Relaxed structures: Cu2ZnGeS4

Biaxial strain was applied to Cu2ZnGeS4 in the (001) plane. Positive strain is tensile. The atoms and the rest of the lattice relaxed, so that the only stress is the imposed one.

Cu2ZnGeS4 (Ama2), relaxed in HSE06 (VASP):
{"group": "Ama2", "cell": {"a": 7.577, "b": 7.561, "c": 10.544}, "sites": [["Cu", "4a", 0, 0, 0.9989], ["Cu", "4b", 0.25, 0.256, 0.7462], ["Ge", "4b", 0.25, 0.2379, 0.245], ["S", "4b", 0.25, 0.006, 0.1201], ["S", "4b", 0.25, 0.4906, 0.1262], ["S", "8c", 0.0086, 0.2549, 0.3673], ["Zn", "4a", 0, 0, 0.4913]]}

Cu2ZnGeS4 (Ama2), relaxed in PBEsol (GPAW):
{"group": "Ama2", "cell": {"a": 7.477, "b": 7.467, "c": 10.499}, "sites": [["Cu", "4a", 0, 0, 0.9979], ["Cu", "4b", 0.25, 0.255, 0.7459], ["Ge", "4b", 0.25, 0.2366, 0.2451], ["S", "4b", 0.25, 0.4968, 0.1257], ["S", "4b", 0.25, 0.4985, 0.617], ["S", "8c", 0.0015, 0.2562, 0.3692], ["Zn", "4a", 0, 0, 0.492]]}

Cu2ZnGeS4 (Ama2), -1% biaxial strain in the (001) plane, relaxed in HSE06 (VASP):
{"group": "Ama2", "cell": {"a": 7.503, "b": 7.487, "c": 10.64}, "sites": [["Cu", "4a", 0, 0, 0.9988], ["Cu", "4b", 0.25, 0.2557, 0.7462], ["Ge", "4b", 0.25, 0.2379, 0.245], ["S", "4b", 0.25, 0.0054, 0.1204], ["S", "4b", 0.25, 0.4914, 0.1262], ["S", "8c", 0.0079, 0.2552, 0.3671], ["Zn", "4a", 0, 0, 0.4913]]}

Cu2ZnGeS4 (Ama2), -1% biaxial strain in the (001) plane, relaxed in PBEsol (GPAW):
{"group": "Ama2", "cell": {"a": 7.402, "b": 7.392, "c": 10.628}, "sites": [["Cu", "4a", 0, 0, 0.9976], ["Cu", "4b", 0.25, 0.2549, 0.7459], ["Ge", "4b", 0.25, 0.2363, 0.2451], ["S", "4b", 0.25, 0.4971, 0.1258], ["S", "4b", 0.25, 0.498, 0.6172], ["S", "8c", 0.001, 0.2563, 0.3691], ["Zn", "4a", 0, 0, 0.4922]]}

Cu2ZnGeS4 (Ama2), -1% biaxial strain in the (001) plane, relaxed in r2SCAN (VASP):
{"group": "Ama2", "cell": {"a": 7.436, "b": 7.43, "c": 10.646}, "sites": [["Cu", "4a", 0, 0, 0.9977], ["Cu", "4b", 0.25, 0.2553, 0.7457], ["Ge", "4b", 0.25, 0.237, 0.2452], ["S", "4b", 0.25, 0.0014, 0.1186], ["S", "4b", 0.25, 0.495, 0.1262], ["S", "8c", 0.0037, 0.2558, 0.3683], ["Zn", "4a", 0, 0, 0.4921]]}

Cu2ZnGeS4 (Ama2), -2% biaxial strain in the (001) plane, relaxed in PBEsol (GPAW):
{"group": "Ama2", "cell": {"a": 7.327, "b": 7.317, "c": 10.757}, "sites": [["Cu", "4a", 0, 0, 0.9975], ["Cu", "4b", 0.25, 0.2549, 0.7459], ["Ge", "4b", 0.25, 0.236, 0.2452], ["S", "4b", 0.25, 0.4975, 0.1258], ["S", "4b", 0.25, 0.4975, 0.6174], ["S", "8c", 0.0006, 0.2564, 0.3689], ["Zn", "4a", 0, 0, 0.4924]]}

Cu2ZnGeS4 (Ama2), -2% biaxial strain in the (001) plane, relaxed in r2SCAN (VASP):
{"group": "Ama2", "cell": {"a": 7.361, "b": 7.355, "c": 10.77}, "sites": [["Cu", "4a", 0, 0, 0.9974], ["Cu", "4b", 0.25, 0.2553, 0.7459], ["Ge", "4b", 0.25, 0.2364, 0.2451], ["S", "4b", 0.25, 0.0006, 0.1187], ["S", "4b", 0.25, 0.4953, 0.1264], ["S", "8c", 0.0033, 0.2558, 0.3681], ["Zn", "4a", 0, 0, 0.4924]]}

Cu2ZnGeS4 (Ama2), -3% biaxial strain in the (001) plane, relaxed in PBEsol (GPAW):
{"group": "Ama2", "cell": {"a": 7.252, "b": 7.243, "c": 10.885}, "sites": [["Cu", "4a", 0, 0, 0.9971], ["Cu", "4b", 0.25, 0.255, 0.7458], ["Ge", "4b", 0.25, 0.2355, 0.2452], ["S", "4b", 0.25, 0.4971, 0.6175], ["S", "4b", 0.25, 0.4978, 0.126], ["S", "8c", 0.0002, 0.2563, 0.3688], ["Zn", "4a", 0, 0, 0.4929]]}

Cu2ZnGeS4 (Ama2), -3% biaxial strain in the (001) plane, relaxed in r2SCAN (VASP):
{"group": "Ama2", "cell": {"a": 7.286, "b": 7.28, "c": 10.895}, "sites": [["Cu", "4a", 0, 0, 0.997], ["Cu", "4b", 0.25, 0.2553, 0.7457], ["Ge", "4b", 0.25, 0.236, 0.2452], ["S", "4b", 0.25, 0.0001, 0.1188], ["S", "4b", 0.25, 0.4957, 0.1266], ["S", "8c", 0.0027, 0.2557, 0.3679], ["Zn", "4a", 0, 0, 0.4929]]}

Cu2ZnGeS4 (Ama2), -3% biaxial strain in the (001) plane, other dimensions held, relaxed in HSE06 (VASP):
{"group": "Ama2", "cell": {"a": 7.352, "b": 7.336, "c": 10.545}, "sites": [["Cu", "4a", 0, 0, 0.998], ["Cu", "4b", 0.25, 0.2553, 0.7462], ["Ge", "4b", 0.25, 0.2373, 0.245], ["S", "4b", 0.25, 0.0033, 0.1195], ["S", "4b", 0.25, 0.4931, 0.1265], ["S", "8c", 0.0061, 0.2555, 0.3674], ["Zn", "4a", 0, 0, 0.492]]}

Cu2ZnGeS4 (Ama2), -3% biaxial strain in the (001) plane, other dimensions held, relaxed in PBEsol (GPAW):
{"group": "Ama2", "cell": {"a": 7.252, "b": 7.243, "c": 10.499}, "sites": [["Cu", "4a", 0, 0, 0.997], ["Cu", "4b", 0.25, 0.2544, 0.7459], ["Ge", "4b", 0.25, 0.2353, 0.2452], ["S", "4b", 0.25, 0.4964, 0.6165], ["S", "4b", 0.25, 0.4974, 0.126], ["S", "8c", 0.0001, 0.2561, 0.3693], ["Zn", "4a", 0, 0, 0.4929]]}

Cu2ZnGeS4 (Ama2), -3% biaxial strain in the (001) plane, other dimensions held, relaxed in r2SCAN (VASP):
{"group": "Ama2", "cell": {"a": 7.286, "b": 7.28, "c": 10.522}, "sites": [["Cu", "4a", 0, 0, 0.9972], ["Cu", "4b", 0.25, 0.2545, 0.746], ["Ge", "4b", 0.25, 0.2359, 0.2451], ["S", "4b", 0.25, 0.4955, 0.1264], ["S", "4b", 0.25, 0.4992, 0.6178], ["S", "8c", 0.0025, 0.2558, 0.3685], ["Zn", "4a", 0, 0, 0.4926]]}
